Relaxed structures from a DFT study of cyclo[CH2CH2CH2CH2CHCH] adsorbed on Cu(111)

They can include metastable forms and reference structures, such as a clean host or a free molecule. Learned potentials proposed many of the starting structures, and made any amorphous part.

A slab (C6Cu64H10), relaxed in rev-vdW-DF2 with the first 32 atoms held:
80
Lattice="10.2041 0 0 -5.102 8.837 0 0 0 25" pbc="T T F"
Cu 1.276 0.736 6
Cu 3.826 0.736 6
Cu 6.378 0.736 6
Cu 8.929 0.736 6
Cu 0 2.946 6
Cu 2.551 2.946 6
Cu 5.102 2.946 6
Cu 7.653 2.946 6
Cu -1.276 5.155 6
Cu 1.275 5.155 6
Cu 3.826 5.155 6
Cu 6.378 5.155 6
Cu -2.551 7.364 6
Cu 0 7.364 6
Cu 2.551 7.364 6
Cu 5.102 7.364 6
Cu 0 0 8.083
Cu 2.551 0 8.083
Cu 5.102 0 8.083
Cu 7.653 0 8.083
Cu -1.276 2.209 8.083
Cu 1.275 2.209 8.083
Cu 3.826 2.209 8.083
Cu 6.378 2.209 8.083
Cu -2.551 4.418 8.083
Cu 0 4.418 8.083
Cu 2.551 4.418 8.083
Cu 5.102 4.418 8.083
Cu -3.827 6.628 8.083
Cu -1.276 6.628 8.083
Cu 1.276 6.628 8.083
Cu 3.826 6.628 8.083
Cu -0.036 1.495 10.141
Cu 7.619 1.495 10.142
Cu -1.31 3.701 10.145
Cu 1.239 3.7 10.142
Cu 3.792 3.703 10.143
Cu 6.347 3.701 10.142
Cu -2.584 5.91 10.145
Cu -0.035 5.908 10.141
Cu 2.516 5.91 10.148
Cu 5.068 5.911 10.149
Cu -3.862 8.12 10.144
Cu 1.242 8.119 10.144
Cu 3.791 8.122 10.145
Cu 2.529 1.485 10.171
Cu 5.055 1.487 10.168
Cu -1.311 8.135 10.174
Cu 1.215 0.761 12.187
Cu 6.35 0.76 12.187
Cu 8.885 0.761 12.211
Cu -0.044 2.971 12.208
Cu 2.506 2.985 12.192
Cu 5.067 2.989 12.186
Cu 7.613 2.97 12.209
Cu -1.316 5.174 12.206
Cu 1.234 5.175 12.211
Cu 3.783 5.183 12.213
Cu 6.335 5.178 12.209
Cu -2.602 7.378 12.194
Cu -0.032 7.371 12.187
Cu 2.513 7.387 12.209
Cu 5.052 7.387 12.205
Cu 3.785 0.762 12.33
H -2.884 7.387 14.535
H -0.161 7.327 14.575
H 5.43 1.14 14.712
H 3.276 2.244 14.745
H 1.236 0.757 14.768
C 4.538 0.561 14.982
C 3.333 1.176 14.985
C 2.073 0.502 15.448
C -0.358 7.986 15.451
C -2.872 7.824 15.558
H -3.734 7.384 16.084
H 0.567 7.935 16.051
C -1.556 7.449 16.239
H -1.475 6.356 16.349
H 1.789 0.933 16.428
H -1.542 7.876 17.258

A slab (C6Cu64H10), relaxed in rev-vdW-DF2 with the first 32 atoms held:
80
Lattice="10.2041 0 0 -5.102 8.837 0 0 0 25" pbc="T T F"
Cu 1.276 0.736 6
Cu 3.826 0.736 6
Cu 6.378 0.736 6
Cu 8.929 0.736 6
Cu 0 2.946 6
Cu 2.551 2.946 6
Cu 5.102 2.946 6
Cu 7.653 2.946 6
Cu -1.276 5.155 6
Cu 1.275 5.155 6
Cu 3.826 5.155 6
Cu 6.378 5.155 6
Cu -2.551 7.364 6
Cu 0 7.364 6
Cu 2.551 7.364 6
Cu 5.102 7.364 6
Cu 0 0 8.083
Cu 2.551 0 8.083
Cu 5.102 0 8.083
Cu 7.653 0 8.083
Cu -1.276 2.209 8.083
Cu 1.275 2.209 8.083
Cu 3.826 2.209 8.083
Cu 6.378 2.209 8.083
Cu -2.551 4.418 8.083
Cu 0 4.418 8.083
Cu 2.551 4.418 8.083
Cu 5.102 4.418 8.083
Cu -3.827 6.628 8.083
Cu -1.276 6.628 8.083
Cu 1.276 6.628 8.083
Cu 3.826 6.628 8.083
Cu -0.034 1.493 10.144
Cu 2.514 1.493 10.142
Cu 5.068 1.494 10.145
Cu 7.621 1.492 10.144
Cu -1.308 3.699 10.141
Cu 1.24 3.701 10.142
Cu 3.791 3.702 10.146
Cu 6.343 3.702 10.149
Cu -2.587 5.91 10.143
Cu 2.518 5.91 10.142
Cu 5.068 5.912 10.148
Cu -3.861 8.123 10.142
Cu 3.794 8.121 10.141
Cu -0.036 5.925 10.168
Cu -1.298 8.114 10.172
Cu 1.227 8.113 10.174
Cu 1.231 0.762 12.205
Cu 3.778 0.782 12.188
Cu 6.34 0.774 12.193
Cu 8.893 0.761 12.201
Cu -0.041 2.969 12.209
Cu 2.506 2.974 12.211
Cu 5.059 2.978 12.208
Cu 7.612 2.971 12.208
Cu -1.329 5.164 12.186
Cu 1.241 5.168 12.191
Cu 3.787 5.178 12.211
Cu 6.332 5.179 12.213
Cu -2.608 7.384 12.188
Cu 2.527 7.384 12.186
Cu 5.062 7.39 12.212
Cu -0.042 7.388 12.332
H 6.603 0.79 14.531
H 3.876 0.805 14.576
H 0.505 5.917 14.747
H -1.667 6.985 14.713
H 2.52 7.436 14.768
C 0.431 6.984 14.986
C -0.785 7.578 14.982
C 1.679 7.679 15.447
C 4.088 0.151 15.451
C 6.6 0.354 15.555
H 3.164 0.185 16.053
H 7.455 0.809 16.079
C 5.278 0.709 16.236
H 5.178 1.801 16.344
H 1.97 7.255 16.428
H 5.272 0.284 17.256

A slab (C6Cu64H10), relaxed in rev-vdW-DF2 with the first 32 atoms held:
80
Lattice="10.2041 0 0 -5.102 8.837 0 0 0 25" pbc="T T F"
Cu 1.276 0.736 6
Cu 3.826 0.736 6
Cu 6.378 0.736 6
Cu 8.929 0.736 6
Cu 0 2.946 6
Cu 2.551 2.946 6
Cu 5.102 2.946 6
Cu 7.653 2.946 6
Cu -1.276 5.155 6
Cu 1.275 5.155 6
Cu 3.826 5.155 6
Cu 6.378 5.155 6
Cu -2.551 7.364 6
Cu 0 7.364 6
Cu 2.551 7.364 6
Cu 5.102 7.364 6
Cu 0 0 8.083
Cu 2.551 0 8.083
Cu 5.102 0 8.083
Cu 7.653 0 8.083
Cu -1.276 2.209 8.083
Cu 1.275 2.209 8.083
Cu 3.826 2.209 8.083
Cu 6.378 2.209 8.083
Cu -2.551 4.418 8.083
Cu 0 4.418 8.083
Cu 2.551 4.418 8.083
Cu 5.102 4.418 8.083
Cu -3.827 6.628 8.083
Cu -1.276 6.628 8.083
Cu 1.276 6.628 8.083
Cu 3.826 6.628 8.083
Cu -0.035 1.493 10.143
Cu 2.517 1.493 10.142
Cu -1.304 3.701 10.137
Cu 1.241 3.7 10.14
Cu 3.787 3.7 10.138
Cu 6.343 3.702 10.14
Cu -2.586 5.912 10.149
Cu -0.033 5.912 10.142
Cu 2.515 5.911 10.14
Cu 5.067 5.91 10.146
Cu -3.862 8.121 10.146
Cu -1.311 8.12 10.143
Cu 3.792 8.119 10.142
Cu 5.086 1.481 10.181
Cu 7.6 1.483 10.178
Cu 1.239 8.144 10.187
Cu 1.232 0.76 12.214
Cu 3.766 0.754 12.188
Cu 8.902 0.752 12.187
Cu -0.039 2.968 12.205
Cu 2.506 2.969 12.204
Cu 5.051 2.994 12.175
Cu 7.62 2.995 12.17
Cu -1.318 5.178 12.208
Cu 1.234 5.169 12.193
Cu 3.783 5.177 12.208
Cu 6.334 5.183 12.215
Cu -2.603 7.386 12.209
Cu -0.058 7.377 12.188
Cu 2.521 7.373 12.189
Cu 5.064 7.385 12.209
Cu 6.336 0.758 12.426
H -0.016 7.144 14.427
H 7.661 1.967 14.525
H 5.209 2.128 14.519
H 2.221 6.972 14.487
C 7.055 1.099 14.811
C 5.695 1.187 14.804
H 3.829 0.166 15.161
H 3.67 8.69 15.194
C 1.885 7.465 15.423
C 0.343 7.565 15.392
C 4.875 0.149 15.509
C 2.627 8.806 15.53
H 2.219 6.803 16.236
H -0.108 6.928 16.168
H 7.786 0.275 16.595
H 4.846 0.449 16.577

A slab (C6Cu64H10), relaxed in rev-vdW-DF2 with the first 32 atoms held:
80
Lattice="10.2041 0 0 -5.102 8.837 0 0 0 25" pbc="T T F"
Cu 1.276 0.736 6
Cu 3.826 0.736 6
Cu 6.378 0.736 6
Cu 8.929 0.736 6
Cu 0 2.946 6
Cu 2.551 2.946 6
Cu 5.102 2.946 6
Cu 7.653 2.946 6
Cu -1.276 5.155 6
Cu 1.275 5.155 6
Cu 3.826 5.155 6
Cu 6.378 5.155 6
Cu -2.551 7.364 6
Cu 0 7.364 6
Cu 2.551 7.364 6
Cu 5.102 7.364 6
Cu 0 0 8.083
Cu 2.551 0 8.083
Cu 5.102 0 8.083
Cu 7.653 0 8.083
Cu -1.276 2.209 8.083
Cu 1.275 2.209 8.083
Cu 3.826 2.209 8.083
Cu 6.378 2.209 8.083
Cu -2.551 4.418 8.083
Cu 0 4.418 8.083
Cu 2.551 4.418 8.083
Cu 5.102 4.418 8.083
Cu -3.827 6.628 8.083
Cu -1.276 6.628 8.083
Cu 1.276 6.628 8.083
Cu 3.826 6.628 8.083
Cu -0.035 1.492 10.147
Cu 2.518 1.493 10.148
Cu 5.07 1.492 10.144
Cu 7.617 1.49 10.14
Cu -1.308 3.7 10.141
Cu 1.241 3.703 10.149
Cu 3.792 3.7 10.145
Cu -0.034 5.913 10.142
Cu 2.516 5.913 10.141
Cu -3.861 8.122 10.145
Cu -1.307 8.121 10.143
Cu 1.241 8.121 10.144
Cu 3.791 8.119 10.143
Cu 6.343 3.715 10.168
Cu -2.599 5.905 10.171
Cu 5.08 5.904 10.174
Cu 1.234 0.769 12.208
Cu 3.786 0.764 12.212
Cu 6.336 0.759 12.21
Cu 8.885 0.762 12.207
Cu -0.039 2.968 12.211
Cu 2.506 2.97 12.213
Cu 5.052 2.959 12.192
Cu 7.622 2.953 12.187
Cu -1.304 5.174 12.186
Cu 1.231 5.18 12.211
Cu 3.765 5.176 12.188
Cu -2.587 7.406 12.188
Cu -0.039 7.389 12.206
Cu 2.504 7.389 12.2
Cu 5.056 7.403 12.194
Cu 6.335 5.175 12.33
H 4.931 7.494 14.533
H -2.552 7.31 14.572
H -2.308 4.629 14.714
H 5.651 3.724 14.755
H 3.754 5.384 14.784
C 5.805 4.782 14.995
C 7.061 5.286 14.985
C -2.81 6.676 15.449
C 4.612 5.568 15.459
C 4.905 7.063 15.559
H -1.884 6.644 16.049
H 4.087 7.583 16.083
C -3.954 7.322 16.236
H -3.773 8.404 16.34
H 4.297 5.169 16.443
H -3.976 6.902 17.257

A slab (C6Cu64H10), relaxed in rev-vdW-DF2 with the first 32 atoms held:
80
Lattice="10.2041 0 0 -5.102 8.837 0 0 0 25" pbc="T T F"
Cu 1.276 0.736 6
Cu 3.826 0.736 6
Cu 6.378 0.736 6
Cu 8.929 0.736 6
Cu 0 2.946 6
Cu 2.551 2.946 6
Cu 5.102 2.946 6
Cu 7.653 2.946 6
Cu -1.276 5.155 6
Cu 1.275 5.155 6
Cu 3.826 5.155 6
Cu 6.378 5.155 6
Cu -2.551 7.364 6
Cu 0 7.364 6
Cu 2.551 7.364 6
Cu 5.102 7.364 6
Cu 0 0 8.083
Cu 2.551 0 8.083
Cu 5.102 0 8.083
Cu 7.653 0 8.083
Cu -1.276 2.209 8.083
Cu 1.275 2.209 8.083
Cu 3.826 2.209 8.083
Cu 6.378 2.209 8.083
Cu -2.551 4.418 8.083
Cu 0 4.418 8.083
Cu 2.551 4.418 8.083
Cu 5.102 4.418 8.083
Cu -3.827 6.628 8.083
Cu -1.276 6.628 8.083
Cu 1.276 6.628 8.083
Cu 3.826 6.628 8.083
Cu -0.036 1.493 10.142
Cu 7.619 1.493 10.142
Cu -1.31 3.699 10.145
Cu 1.239 3.698 10.143
Cu 3.791 3.701 10.144
Cu 6.346 3.699 10.142
Cu -2.585 5.907 10.145
Cu -0.035 5.907 10.141
Cu 2.516 5.909 10.148
Cu 5.067 5.91 10.149
Cu -3.862 8.118 10.144
Cu 1.241 8.118 10.144
Cu 3.791 8.121 10.145
Cu 2.528 1.484 10.171
Cu 5.055 1.486 10.168
Cu -1.311 8.133 10.173
Cu 1.215 0.758 12.188
Cu 6.348 0.758 12.188
Cu 8.884 0.759 12.211
Cu -0.044 2.968 12.208
Cu 2.505 2.981 12.195
Cu 5.065 2.984 12.189
Cu 7.612 2.968 12.209
Cu -1.316 5.171 12.204
Cu 1.234 5.173 12.211
Cu 3.782 5.18 12.214
Cu 6.334 5.175 12.208
Cu -2.603 7.375 12.192
Cu -0.032 7.368 12.187
Cu 2.512 7.385 12.208
Cu 5.051 7.385 12.204
Cu 3.783 0.758 12.327
H -2.848 7.31 14.517
H -0.121 7.305 14.569
H 5.412 1.122 14.736
H 1.227 0.657 14.778
H 3.236 2.182 14.775
C 4.532 0.524 15.001
C 3.315 1.114 15.007
C 2.067 0.409 15.457
C -2.849 7.733 15.547
C -0.337 7.947 15.452
H -3.704 7.268 16.062
H 0.585 7.907 16.056
C -1.528 7.373 16.226
H -1.425 6.28 16.319
H 1.772 0.82 16.442
H -1.526 7.783 17.252
